Relaxed point defects in PtMgCdO4 (Imma)

Each is one defect in a periodic cell, named by the atoms that it adds and removes. Nearby atoms may have rearranged, and its site needn't be the most stable one. Unless it was free, the lattice is the bulk crystal's, which may come from another functional.

Pt in place of one O atom (Cd12Mg12O47Pt13, charge -2), loosely relaxed in r2SCAN:
84
Lattice="6.1005 0 8.84 6.1005 0 -8.84 3.0503 9.4683 4.42" pbc="T T T"
O 7.852 4.786 -4.518
Pt 7.011 1.326 -4.365
Pt 9.014 3.103 -4.404
O 4.533 1.478 -4.234
Cd 6.129 4.674 -3.15
O 9.184 9.179 -2.506
O 3.044 0.192 -2.379
O 9.073 0.199 -2.367
O 9.19 6.518 -2.415
Mg 10.611 1.559 -2.252
O 9.065 2.884 -2.342
Mg 7.667 7.828 -2.238
Mg 4.555 1.562 -2.114
Mg 7.603 1.575 -1.978
O 6.129 6.517 -2.037
O 6.035 2.944 -1.9
O 6.036 0.218 -1.835
Cd 9.144 4.719 -1.306
O 1.283 1.552 -0.158
O 10.853 1.568 -0.098
O 7.446 7.847 -0.104
O 10.932 7.752 -0.127
O 4.722 1.587 0.047
O 7.309 1.584 0.012
O 10.906 4.72 0.049
Pt 6.128 6.299 0
Pt 6.177 9.447 0.026
Pt 12.135 9.392 0.002
Pt 6.046 0.003 0.144
Pt 6.041 3.166 0.103
O 7.408 4.688 0.127
O 4.788 4.743 0.155
Cd 9.223 8.05 1.225
Cd 8.973 1.597 1.285
Cd 2.881 1.55 1.403
O 12.202 3.421 1.928
O 6.126 6.088 2.007
O 12.25 6.063 2.011
O 6.143 3.385 2.129
Mg 1.554 4.711 2.212
Mg 7.665 4.771 2.235
Mg 10.691 4.806 2.182
Mg 4.598 4.731 2.286
O 3.058 3.388 2.415
O 9.233 3.393 2.388
O 3.067 6.079 2.383
O 9.179 6.176 2.376
Cd 11.44 1.568 2.512
Cd 12.174 7.852 3.133
Cd 6.171 7.852 3.171
Cd 6.008 1.582 3.268
O 7.876 4.822 4.298
O 10.482 4.777 4.311
O 4.463 4.886 4.306
Pt 9.207 3.145 4.43
Pt 3.075 6.314 4.395
Pt 9.187 6.351 4.422
O 4.207 1.534 4.525
O 7.917 1.541 4.496
O 4.369 7.895 4.459
O 13.927 7.875 4.482
O 7.852 7.89 4.607
O 10.48 7.951 4.581
Cd 6.135 4.725 5.644
O 9.152 2.898 6.45
O 9.213 6.521 6.446
Mg 7.613 1.559 6.581
Mg 4.617 7.847 6.611
O 9.2 9.224 6.604
O 6.062 0.237 6.727
O 6.071 2.895 6.742
Mg 7.678 7.85 6.707
Mg 10.726 7.886 6.66
O 6.156 6.492 6.814
O 6.135 9.164 6.82
O 12.324 9.27 6.829
Cd 9.198 4.71 7.547
O 7.517 7.744 8.741
O 10.96 7.911 8.736
Pt 6.093 3.148 8.762
Pt 6.16 6.258 8.818
O 7.445 4.655 8.898
Cd 9.202 7.867 10.101
Pt 9.136 9.432 13.176

Pt in place of one O atom (Cd12Mg12O47Pt13, charge -4), loosely relaxed in r2SCAN:
84
Lattice="6.1005 0 8.84 6.1005 0 -8.84 3.0503 9.4683 4.42" pbc="T T T"
Mg 7.633 4.711 -6.592
O 7.909 4.766 -4.484
Pt 7.295 1.577 -4.403
O 5.408 1.554 -3.954
Cd 6.018 4.533 -3.275
O 3.168 0.216 -2.388
O 9.226 0.237 -2.363
O 9.225 2.922 -2.362
O 9.175 6.58 -2.373
O 9.106 9.263 -2.437
Mg 7.576 7.823 -2.257
O 6.103 6.399 -2.169
Mg 10.682 7.916 -2.172
Mg 4.669 1.575 -2.136
Mg 7.725 1.579 -1.964
O 6.192 0.2 -1.83
O 6.188 2.954 -1.837
Cd 9.126 4.756 -1.305
O 7.317 7.778 -0.19
O 1.319 1.58 -0.099
O 10.885 1.579 -0.086
Pt 6.04 6.196 -0.115
O 10.96 7.86 -0.063
O 4.794 1.578 0.032
O 7.412 1.579 0.016
Pt 6.129 9.441 -0.022
Pt 6.117 0.012 0.131
Pt 6.116 3.145 0.127
O 4.777 4.615 0.132
O 7.463 4.686 0.138
O 10.888 4.708 0.069
Cd 9.064 8.097 1.143
Cd 9.029 1.579 1.327
Cd 2.974 1.578 1.392
O 6.015 6.124 1.871
O 12.157 3.366 1.982
O 12.226 6.048 2.048
O 6.104 3.413 2.157
Mg 7.605 4.834 2.2
Mg 10.626 4.805 2.163
O 9.118 3.448 2.342
Mg 4.587 4.774 2.269
O 9.154 6.229 2.251
O 3.091 3.429 2.404
O 3.036 6.113 2.435
Cd 11.225 1.582 2.803
Cd 6.158 7.827 3.117
Cd 12.175 7.872 3.116
Cd 6.191 1.579 3.233
O 7.443 5.394 4.078
O 10.371 4.848 4.229
O 4.476 4.929 4.34
Pt 9.092 6.429 4.306
Pt 3.123 3.183 4.428
Pt 9.185 3.184 4.396
Pt 3.079 6.352 4.435
O 4.372 1.58 4.511
O 7.946 1.581 4.539
O 4.377 7.937 4.512
O 13.939 7.92 4.49
O 10.514 7.939 4.562
O 7.83 8.01 4.555
Cd 6.237 4.716 5.68
O 9.065 6.5 6.292
O 9.272 2.936 6.449
Mg 4.639 1.579 6.596
Mg 7.747 1.578 6.602
Mg 10.654 7.792 6.621
O 9.153 9.212 6.581
Mg 7.637 7.851 6.69
O 6.172 0.246 6.79
O 6.173 2.913 6.789
O 6.141 9.195 6.823
O 12.166 9.179 6.763
O 6.085 6.513 6.856
Cd 9.205 4.792 7.533
O 10.494 7.233 8.5
Pt 6.105 0.005 8.818
Pt 6.106 3.154 8.817
O 7.525 7.7 8.761
Pt 6.174 9.444 8.847
O 7.427 4.691 8.931
Pt 6.129 6.276 8.855
Cd 9.287 7.911 10.101

Pt in place of one O atom (Cd12Mg12O47Pt13, charge +1, atomic moments summing to 0.8 μB), loosely relaxed in r2SCAN:
84
Lattice="6.1005 0 8.84 6.1005 0 -8.84 3.0503 9.4683 4.42" pbc="T T T"
Cd 6.084 1.523 -5.687
O 7.881 4.651 -4.527
O 7.872 1.575 -4.36
Pt 9.135 6.269 -4.415
O 4.331 1.563 -4.343
Cd 6.112 4.763 -3.179
O 9.151 0.343 -2.46
O 3.045 0.219 -2.415
O 9.155 2.969 -2.409
O 9.129 6.511 -2.42
O 9.126 9.212 -2.403
Mg 7.596 1.645 -2.264
Mg 4.572 1.577 -2.238
Mg 7.605 7.865 -2.185
Mg 10.65 7.859 -2.231
O 6.078 2.953 -2.052
O 6.11 0.232 -2.028
O 6.068 6.537 -2.016
Cd 9.193 4.744 -1.247
O 1.27 1.563 -0.103
O 4.797 1.598 -0.143
O 7.392 1.551 -0.109
O 10.87 1.557 -0.098
O 7.391 7.88 -0.085
O 10.921 7.881 -0.128
Pt 6.044 0 0.003
Pt 12.178 3.142 -0.006
Pt 6.106 3.158 -0.026
Pt 6.093 6.304 0
O 4.802 4.723 0.09
O 7.4 4.739 0.077
O 10.93 4.755 0.149
Cd 3.067 1.477 1.201
Cd 9.127 1.598 1.323
Cd 9.187 7.899 1.269
O 6.153 3.373 1.992
O 12.173 3.351 2.027
O 6.075 6.075 2.022
Mg 1.653 4.337 2.156
Mg 4.624 4.685 2.197
Mg 7.639 4.745 2.184
Mg 10.661 4.695 2.227
O 3.21 3.25 2.383
O 9.148 3.388 2.395
O 2.889 6.056 2.388
O 9.191 6.091 2.39
Pt 12.884 6.585 2.391
Cd 6.103 1.574 3.105
Cd 6.069 7.886 3.118
Cd 12.041 8.674 3.662
O 4.352 4.73 4.29
O 7.849 4.717 4.291
O 10.427 4.727 4.329
Pt 3.1 3.12 4.419
Pt 9.139 3.144 4.411
Pt 9.12 6.293 4.417
Pt 15.235 9.451 4.419
O 4.385 1.544 4.499
O 7.843 1.564 4.497
O 4.31 7.867 4.491
O 7.814 7.878 4.489
O 13.938 7.871 4.539
O 10.351 7.889 4.615
Cd 6.115 4.71 5.668
O 9.134 2.907 6.425
O 9.091 6.505 6.437
O 9.077 9.23 6.437
Mg 4.594 1.615 6.599
Mg 7.62 1.566 6.617
Mg 7.568 7.849 6.572
O 6.034 6.506 6.736
Mg 10.604 7.865 6.686
O 6.091 0.224 6.823
O 6.105 2.93 6.822
O 6.062 9.206 6.794
O 12.162 9.217 6.79
Cd 9.161 4.701 7.538
O 7.42 7.907 8.63
Pt 6.143 6.327 8.825
O 10.892 7.877 8.763
Pt 6.11 9.46 8.798
Pt 12.19 9.457 8.831
O 7.41 4.685 8.937
Cd 9.116 7.943 10.064

Pt in place of one O atom (Cd12Mg12O47Pt13, charge -1, atomic moments summing to 0.8 μB), loosely relaxed in r2SCAN:
84
Lattice="6.1005 0 8.84 6.1005 0 -8.84 3.0503 9.4683 4.42" pbc="T T T"
Pt 7.314 1.569 -4.598
O 7.897 4.788 -4.507
O 4.313 1.564 -4.27
Cd 6.144 4.664 -3.167
O 3.006 0.204 -2.379
O 9.102 0.219 -2.373
O 9.103 2.91 -2.373
O 9.194 6.535 -2.381
O 9.17 9.196 -2.429
Mg 4.534 1.564 -2.162
Mg 10.63 1.564 -2.213
Mg 7.648 7.831 -2.213
Mg 7.585 1.564 -2.085
O 6.03 0.203 -1.95
O 6.123 6.495 -2.038
O 6.03 2.925 -1.949
Cd 9.159 4.724 -1.286
O 1.287 1.564 -0.109
O 7.308 1.563 -0.07
O 10.947 7.809 -0.086
O 7.406 7.862 -0.092
O 4.735 1.563 -0.009
O 10.863 1.563 -0.048
Pt 6.118 6.288 -0.004
Pt 6.083 9.434 0.026
Pt 6.048 3.15 0.056
O 4.801 4.739 0.139
O 7.406 4.699 0.105
O 10.901 4.719 0.092
Cd 8.946 1.564 1.249
Cd 9.193 7.93 1.253
Cd 2.926 1.565 1.401
O 12.222 3.4 1.99
O 6.14 6.09 2.009
O 12.245 6.062 2.038
O 6.143 3.38 2.083
Mg 1.573 4.724 2.226
Mg 7.659 4.737 2.21
Mg 10.7 4.765 2.207
Mg 4.626 4.754 2.264
O 9.214 3.348 2.406
O 3.122 3.422 2.404
O 3.093 6.095 2.42
O 9.174 6.1 2.382
Cd 11.364 1.564 2.605
Cd 12.209 7.872 3.134
Cd 6.038 1.563 3.182
Cd 6.135 7.87 3.157
O 10.457 4.734 4.328
O 4.45 4.841 4.341
O 7.847 4.772 4.299
Pt 3.064 3.183 4.427
Pt 9.136 3.163 4.448
Pt 3.098 6.333 4.429
Pt 9.168 6.308 4.415
O 4.302 1.565 4.529
O 7.847 1.566 4.517
O 4.386 7.914 4.514
O 10.457 7.896 4.525
O 13.952 7.877 4.512
Pt 9.098 9.445 4.475
O 7.85 7.856 4.558
Cd 6.143 4.719 5.709
O 9.189 6.505 6.429
O 9.107 2.924 6.462
O 9.192 9.215 6.502
Mg 7.593 1.564 6.623
Mg 4.622 7.873 6.648
Mg 10.708 7.858 6.631
Mg 7.675 7.841 6.683
O 6.063 0.227 6.797
O 6.063 2.901 6.796
O 6.142 6.501 6.84
O 6.172 9.175 6.824
O 12.263 9.248 6.825
Cd 9.186 4.727 7.578
O 10.896 7.822 8.719
Pt 6.095 3.149 8.819
O 7.5 7.754 8.76
Pt 6.115 9.415 8.847
O 7.436 4.682 8.934
Pt 6.147 6.263 8.85
Cd 9.192 7.877 10.129
Pt 9.146 9.447 13.239

Pt in place of one Mg atom (Cd12Mg11O48Pt13, charge +2), loosely relaxed in r2SCAN:
84
Lattice="6.1005 0 8.84 6.1005 0 -8.84 3.0503 9.4683 4.42" pbc="T T T"
Cd 6.038 1.58 -5.73
O 7.864 4.732 -4.509
O 4.34 1.579 -4.32
O 7.843 1.579 -4.249
Cd 6.093 4.784 -3.185
O 3.054 0.217 -2.4
O 9.14 0.241 -2.375
O 9.139 2.917 -2.375
O 9.15 6.538 -2.4
O 9.161 9.241 -2.393
Mg 4.516 1.579 -2.214
Pt 7.627 1.579 -2.214
Mg 7.625 7.891 -2.21
O 6.115 0.242 -2.046
O 6.115 2.917 -2.044
O 6.1 6.537 -2.02
Cd 9.158 4.784 -1.235
O 7.407 1.579 -0.175
O 1.3 1.579 -0.093
O 4.799 1.58 -0.107
O 10.911 1.58 -0.101
O 7.386 7.89 -0.095
O 10.914 7.896 -0.089
Pt 0.007 0 0.002
Pt 6.082 3.173 0.005
Pt 6.094 6.315 -0.001
O 4.801 4.726 0.091
O 7.387 4.732 0.089
O 10.916 4.737 0.094
Cd 9.143 7.843 1.235
Cd 3.046 1.58 1.274
Cd 9.213 1.58 1.308
O 6.091 3.377 1.998
O 12.211 3.387 2.027
O 6.099 6.081 2.018
O 12.201 6.09 2.02
Mg 4.575 4.747 2.21
Mg 7.623 4.742 2.211
Mg 10.675 4.737 2.21
O 3.06 3.376 2.423
O 9.14 3.387 2.393
O 3.05 6.081 2.402
O 9.15 6.091 2.4
Cd 6.106 1.58 3.146
Cd 6.074 7.879 3.131
Cd 12.209 7.843 3.185
O 4.348 4.726 4.329
O 7.853 4.739 4.322
O 10.435 4.737 4.326
Pt 3.067 3.172 4.416
Pt 9.142 3.16 4.417
Pt 3.056 6.315 4.42
Pt 9.145 6.316 4.418
Pt 9.131 9.454 4.423
O 4.353 1.58 4.526
O 7.852 1.579 4.513
O 4.348 7.891 4.519
O 7.85 7.902 4.511
O 10.439 7.897 4.509
O 13.966 7.891 4.514
Cd 6.126 4.749 5.709
O 9.155 2.942 6.44
O 9.15 6.547 6.438
O 9.141 9.252 6.416
Mg 4.637 1.579 6.634
Mg 7.626 1.579 6.63
Mg 4.577 7.887 6.629
Mg 7.626 7.882 6.629
Mg 10.673 7.887 6.631
O 6.098 0.217 6.82
O 6.098 2.943 6.82
O 6.101 6.548 6.822
O 12.19 9.242 6.813
O 6.11 9.252 6.843
Cd 9.125 4.749 7.551
O 7.4 7.902 8.748
O 10.902 7.89 8.741
Pt 6.108 3.159 8.843
Pt 6.107 6.314 8.841
Pt 6.119 9.455 8.837
Pt 12.194 9.466 8.839
O 7.398 4.738 8.938
Cd 9.176 7.879 10.128
Mg 7.628 4.741 11.049

Pt in place of one Mg atom (Cd12Mg11O48Pt13, charge +1, atomic moments summing to 0.9 μB), loosely relaxed in r2SCAN:
84
Lattice="6.1005 0 8.84 6.1005 0 -8.84 3.0503 9.4683 4.42" pbc="T T T"
Cd 6.032 1.58 -5.754
O 7.906 1.579 -4.53
O 7.85 4.722 -4.546
Pt 3.071 0.001 -4.396
Pt 9.13 6.316 -4.438
O 4.372 1.58 -4.287
Cd 6.129 4.743 -3.144
O 9.136 0.236 -2.473
O 9.137 2.923 -2.474
O 3.067 0.225 -2.372
O 9.135 6.525 -2.416
O 9.141 9.237 -2.426
Mg 4.544 1.58 -2.157
Pt 7.626 1.581 -2.21
Mg 7.625 7.886 -2.211
O 6.115 6.526 -2.004
O 6.116 0.237 -1.947
O 6.115 2.924 -1.947
Cd 9.123 4.742 -1.276
O 1.27 1.58 -0.113
O 10.88 1.579 -0.134
O 7.422 7.896 -0.075
O 10.9 7.904 -0.126
Pt 12.18 0 -0.024
O 4.785 1.58 -0.033
Pt 12.179 3.159 -0.025
Pt 6.122 6.318 0.019
Pt 12.181 6.311 -0.018
O 7.345 1.58 0.109
Pt 6.076 3.167 0.086
O 7.401 4.723 0.126
O 10.88 4.733 0.074
O 4.809 4.76 0.104
Cd 2.994 1.579 1.284
Cd 9.219 1.58 1.332
Cd 9.178 7.885 1.276
O 12.192 3.391 1.993
O 6.116 6.099 2.036
O 12.186 6.102 2.004
O 6.088 3.416 2.079
Mg 10.676 4.742 2.21
Mg 4.575 4.777 2.21
Mg 7.637 4.75 2.24
O 3.063 3.416 2.341
O 9.16 3.391 2.426
O 3.035 6.099 2.384
O 9.166 6.103 2.415
Cd 6.157 1.579 3.136
Cd 12.174 7.886 3.144
Cd 6.091 7.889 3.161
Pt 3.073 3.166 4.334
O 7.882 4.737 4.344
O 10.472 4.733 4.346
O 4.342 4.759 4.316
Pt 9.171 3.16 4.444
Pt 9.173 6.312 4.438
O 4.365 1.579 4.452
O 7.88 1.58 4.532
O 4.319 7.892 4.495
O 7.859 7.868 4.523
O 10.452 7.906 4.546
O 13.93 7.895 4.494
Pt 9.126 9.461 4.505
Cd 6.11 4.739 5.678
O 9.167 2.935 6.469
O 9.166 6.529 6.456
O 9.137 9.212 6.498
Mg 4.608 1.58 6.576
Mg 7.626 1.579 6.63
Mg 4.564 7.877 6.6
Mg 7.626 7.851 6.63
Mg 10.687 7.878 6.659
O 6.084 0.225 6.792
O 6.085 2.934 6.791
O 6.085 6.528 6.804
O 6.113 9.211 6.761
O 12.21 9.237 6.845
Cd 9.142 4.739 7.581
O 7.392 7.868 8.736
O 10.932 7.892 8.764
Pt 6.124 9.46 8.755
O 7.369 4.735 8.915
Cd 9.16 7.89 10.099
Mg 7.614 4.75 11.02

Pt in place of one Cd atom (Cd11Mg12O48Pt13, charge +2, atomic moments summing to 1.8 μB), loosely relaxed in r2SCAN:
84
Lattice="6.1005 0 8.84 6.1005 0 -8.84 3.0503 9.4683 4.42" pbc="T T T"
Pt 6.104 0.019 -8.827
Pt 6.104 1.579 -5.666
O 7.85 4.75 -4.514
O 4.388 1.579 -4.418
O 7.816 1.578 -4.406
Pt 9.13 3.161 -4.437
Pt 9.151 6.328 -4.407
Cd 6.09 4.723 -3.137
O 3.075 0.23 -2.434
O 9.128 0.223 -2.418
O 9.13 2.933 -2.417
O 9.147 6.579 -2.389
O 9.151 9.329 -2.368
Mg 4.58 1.58 -2.17
Mg 7.62 1.578 -2.166
Mg 10.665 1.579 -2.223
Mg 7.597 7.871 -2.213
O 6.097 0.227 -2.009
O 6.1 2.929 -2.009
O 6.086 6.527 -2.015
Cd 9.158 4.744 -1.295
O 1.305 1.579 -0.1
O 4.8 1.579 -0.079
O 7.388 1.577 -0.081
O 10.905 1.58 -0.103
O 7.405 7.885 -0.113
O 10.9 7.875 -0.095
Pt 12.206 3.14 0.013
Pt 6.095 3.16 0.006
Pt 6.098 6.316 -0.001
Pt 12.201 6.298 0.012
Pt 6.123 9.467 -0.032
Pt 12.18 9.464 -0.018
O 4.803 4.74 0.091
O 7.387 4.738 0.08
O 10.909 4.719 0.106
Cd 3.05 1.578 1.297
Cd 9.149 1.578 1.28
Cd 9.141 7.902 1.282
O 6.097 3.386 2.016
O 12.199 6.048 2.03
O 6.102 6.096 2.016
O 12.201 3.297 2.052
Mg 4.579 4.746 2.208
Mg 7.619 4.743 2.199
Mg 1.551 4.757 2.218
Mg 10.649 4.754 2.207
O 3.047 3.393 2.396
O 9.152 3.392 2.38
O 3.062 6.1 2.417
O 9.137 6.098 2.405
Cd 6.096 1.578 3.13
Cd 6.09 7.905 3.133
Cd 12.208 7.882 3.125
O 7.869 4.71 4.335
O 10.455 4.74 4.307
Pt 9.172 3.158 4.387
O 4.326 4.722 4.353
Pt 9.149 6.309 4.418
Pt 9.145 9.465 4.425
O 4.324 1.578 4.492
O 7.876 1.578 4.481
O 4.35 7.907 4.538
O 7.853 7.886 4.51
O 10.437 7.886 4.499
O 13.958 7.907 4.526
Cd 6.109 4.732 5.704
O 9.175 2.927 6.405
O 9.15 6.528 6.436
O 9.149 9.238 6.435
Mg 7.641 1.578 6.609
Mg 4.6 7.869 6.638
Mg 7.63 7.88 6.629
Mg 10.67 7.881 6.62
O 6.104 0.22 6.847
O 6.106 2.937 6.846
O 6.112 6.525 6.837
O 6.099 9.231 6.816
O 12.203 9.233 6.8
Cd 9.141 4.719 7.553
O 7.377 7.903 8.774
O 10.919 7.915 8.756
O 7.402 4.719 8.958
Cd 9.16 7.893 10.125

Pt in place of one Cd atom (Cd11Mg12O48Pt13, charge +1, atomic moments summing to 2.8 μB), loosely relaxed in r2SCAN:
84
Lattice="6.1005 0 8.84 6.1005 0 -8.84 3.0503 9.4683 4.42" pbc="T T T"
Pt 6.103 1.579 -5.649
O 7.848 4.75 -4.511
O 4.383 1.578 -4.387
O 7.821 1.578 -4.38
Pt 9.135 3.167 -4.434
Pt 9.151 6.328 -4.411
Cd 6.09 4.727 -3.131
O 3.065 0.233 -2.424
O 9.136 0.225 -2.412
O 9.136 2.932 -2.411
O 9.15 6.583 -2.389
O 9.151 9.331 -2.383
Mg 4.58 1.579 -2.181
Mg 7.62 1.578 -2.177
Mg 7.598 7.876 -2.213
O 6.099 0.231 -2.017
O 6.099 2.926 -2.017
O 6.091 6.532 -2.023
Cd 9.148 4.748 -1.297
O 1.305 1.578 -0.098
O 4.803 1.578 -0.077
O 7.391 1.579 -0.08
O 10.901 1.579 -0.101
O 7.406 7.887 -0.107
O 10.899 7.875 -0.091
Pt 6.096 3.16 0.009
Pt 6.099 6.313 -0.002
Pt 12.203 6.298 0.008
Pt 6.116 9.462 -0.026
Pt 12.185 9.458 -0.014
O 4.801 4.739 0.094
O 7.394 4.738 0.083
O 10.908 4.715 0.099
Cd 3.055 1.579 1.294
Cd 9.145 1.579 1.281
Cd 9.14 7.898 1.288
O 12.202 3.294 2.036
O 6.098 3.392 2.027
O 12.201 6.042 2.031
O 6.099 6.095 2.022
Mg 4.58 4.744 2.21
Mg 7.62 4.742 2.202
Mg 10.649 4.749 2.207
Mg 1.549 4.75 2.216
O 3.044 3.394 2.393
O 9.156 3.391 2.38
O 3.058 6.098 2.412
O 9.141 6.093 2.398
Cd 6.097 1.579 3.123
Cd 6.102 7.903 3.132
Cd 12.197 7.878 3.123
O 4.332 4.73 4.348
O 7.865 4.717 4.332
O 10.456 4.738 4.313
Pt 9.166 3.162 4.394
Pt 9.149 6.312 4.418
Pt 9.147 9.466 4.428
O 4.325 1.578 4.494
O 7.873 1.578 4.486
O 4.347 7.91 4.529
O 7.852 7.886 4.514
O 10.444 7.887 4.503
O 13.957 7.91 4.519
Cd 6.111 4.734 5.701
O 9.165 2.923 6.416
O 9.149 6.531 6.443
O 9.149 9.234 6.447
Mg 4.565 1.579 6.617
Mg 7.636 1.578 6.611
Mg 4.599 7.876 6.636
Mg 7.63 7.882 6.63
Mg 10.67 7.883 6.622
O 6.102 0.221 6.833
O 6.103 2.935 6.832
O 6.108 6.528 6.831
O 6.094 9.231 6.812
O 12.206 9.234 6.8
Cd 9.152 4.722 7.552
Pt 6.102 0.022 8.841
Pt 6.104 3.135 8.84
O 7.382 7.896 8.767
O 10.915 7.908 8.752
O 7.399 4.716 8.949
Cd 9.161 7.891 10.121

Mg in place of one Pt atom (Cd26Mg27O104Pt25, charge -2), loosely relaxed in r2SCAN:
182
Lattice="-9.1508 -9.4683 -4.42 3.0503 -3.1561 13.26 -6.1005 12.6244 0" pbc="T T T"
Cd -12.277 4.745 -3.163
Cd -12.224 -1.558 -3.141
O -9.156 -6.079 -2.386
O -9.15 -3.383 -2.387
O -9.154 0.233 -2.398
O -9.142 2.927 -2.398
Mg -13.75 1.61 -2.251
Mg -10.681 -4.739 -2.214
Mg -7.627 -4.749 -2.211
Mg -4.576 -4.734 -2.21
Mg -10.682 1.587 -2.22
Mg -7.626 1.578 -2.21
O -6.085 -6.087 -2.005
O -6.105 -3.387 -2.019
O -12.198 0.236 -2.007
O -12.174 2.948 -2.013
Cd -9.149 -7.929 -1.336
Cd -9.161 -1.573 -1.288
Cd -9.166 4.738 -1.293
O -10.913 -4.731 -0.091
O -7.391 -4.739 -0.087
O -4.797 -4.726 -0.085
O -13.479 1.579 -0.093
O -10.895 1.579 -0.093
O -7.406 1.579 -0.093
O -4.808 1.574 -0.079
O -1.332 1.651 -0.115
O -7.412 7.864 -0.11
O -4.788 7.863 -0.109
Pt -6.092 -6.314 0.01
Pt -6.1 -3.155 -0.001
Pt -12.193 0.004 0.006
Pt -6.106 -0.001 -0.001
Mg 0 0.001 0
Pt -12.192 3.16 0.004
Pt -6.102 3.151 -0.001
Pt -6.101 6.309 -0.01
Pt -6.1 9.465 0.001
O -7.387 -7.886 0.094
O -1.331 -1.651 0.114
O -10.9 -1.58 0.101
O -7.404 -1.582 0.088
O -4.809 -1.574 0.08
O -10.893 4.737 0.108
O -7.405 4.729 0.083
O -4.801 4.725 0.086
Cd -9.152 -4.741 1.274
Cd -9.154 1.579 1.29
Cd -2.973 1.59 1.258
Cd -9.121 7.914 1.28
O -6.103 -6.548 2.037
O -6.101 -2.927 2.022
O -12.196 -0.223 2.036
O -6.113 -0.232 2.02
O -12.199 3.374 2.036
O -6.11 3.389 2.02
O -6.103 6.08 2.014
O -6.103 9.677 2.024
O -0.002 -0.246 2.053
Mg -7.626 -7.902 2.204
Mg -10.677 -1.578 2.219
Mg -7.63 -1.583 2.202
Mg -4.575 -1.57 2.204
Mg -1.505 -1.546 2.168
Mg -10.678 4.733 2.218
Mg -7.632 4.743 2.197
Mg -4.577 4.738 2.205
O -9.147 -6.544 2.392
O -9.152 -2.932 2.385
O -3.059 -2.918 2.413
O -9.151 -0.233 2.39
O -3.082 -0.208 2.405
O -9.148 3.39 2.388
O -3.069 3.387 2.411
O -9.157 6.096 2.396
O -3.052 6.097 2.402
Cd -6.091 -4.734 3.132
Cd -6.082 1.579 3.122
Cd -6.097 7.884 3.131
Cd -12.202 1.572 3.173
O -7.856 -7.898 4.321
O -4.341 -7.895 4.331
O -10.435 -1.588 4.331
O -7.844 -1.587 4.314
O -4.361 -1.576 4.335
O -1.776 -1.576 4.327
O -7.848 4.741 4.316
O -4.357 4.746 4.33
Pt -9.148 -6.318 4.416
Pt -3.05 -6.312 4.42
Pt -9.142 -3.162 4.413
Pt -3.062 -3.152 4.425
Pt -9.14 -0.007 4.417
Pt -3.061 0.007 4.422
Pt -9.139 3.152 4.415
Pt -3.06 3.162 4.426
Pt -3.054 6.319 4.423
O -7.844 -4.746 4.51
O -4.353 -4.74 4.523
O -10.425 1.576 4.512
O -7.84 1.576 4.505
O -4.358 1.587 4.525
O -1.766 1.588 4.509
O -7.86 7.895 4.509
O -4.346 7.898 4.518
Cd -6.104 -7.884 5.708
Cd -6.12 -1.579 5.718
Cd 0.001 -1.572 5.667
Cd -6.11 4.734 5.708
O -9.149 -6.097 6.437
O -3.044 -6.096 6.444
O -9.132 -3.387 6.428
O -9.12 0.209 6.434
O -3.051 0.233 6.45
O -9.143 2.918 6.426
O -3.054 6.544 6.448
O -3.053 -3.39 6.452
O -3.049 2.932 6.454
Mg -7.625 -4.738 6.635
Mg -4.569 -4.742 6.643
Mg -1.524 -4.732 6.621
Mg -7.627 1.57 6.636
Mg -4.571 1.583 6.638
Mg -1.524 1.578 6.621
Mg -4.575 7.902 6.635
Mg -10.697 1.546 6.671
O -6.098 -9.677 6.816
O -6.098 -6.08 6.826
O -6.091 -3.389 6.82
O -0.002 -3.374 6.804
O -12.2 0.246 6.786
O -6.088 0.232 6.819
O -0.006 0.224 6.804
O -6.101 2.927 6.817
O -6.098 6.548 6.802
Cd -3.047 -1.578 7.549
Cd -3.08 -7.914 7.559
Cd -9.228 -1.59 7.582
Cd -3.049 4.741 7.565
O -1.308 -4.737 8.732
O -1.302 1.58 8.739
O -10.87 1.651 8.725
O -4.814 7.887 8.745
Pt -6.102 -9.464 8.839
O -7.401 -4.725 8.753
O -4.796 -4.729 8.757
Pt -6.099 -3.151 8.841
Pt -0.009 -3.16 8.835
Pt -6.095 0.001 8.841
Pt -0.008 -0.004 8.833
O -7.392 1.574 8.759
O -4.797 1.582 8.752
Pt -6.102 3.155 8.84
Pt -6.109 6.314 8.829
O -7.414 -7.862 8.948
O -4.79 -7.864 8.95
Pt -6.1 -6.308 8.85
O -7.393 -1.574 8.919
O -4.795 -1.579 8.933
O -1.306 -1.578 8.933
O 1.278 -1.579 8.933
O -7.405 4.727 8.924
O -4.81 4.74 8.926
O -1.288 4.731 8.93
O -10.87 -1.651 8.954
Cd -3.035 -4.737 10.132
Cd -3.041 1.574 10.127
Cd -3.052 7.929 10.176
O -0.003 -0.236 10.846
O -6.117 6.087 10.844
O -0.028 -2.948 10.853
O -6.096 3.387 10.859
Mg -1.519 -1.586 11.059
Mg 1.548 -1.61 11.09
Mg -4.575 4.749 11.05
Mg -1.521 4.74 11.054
O -3.059 -2.927 11.238
O -3.048 -0.233 11.237
O -3.051 3.383 11.226
O -3.046 6.079 11.225
Cd 0.076 -4.744 12.002
Cd 0.023 1.559 11.98
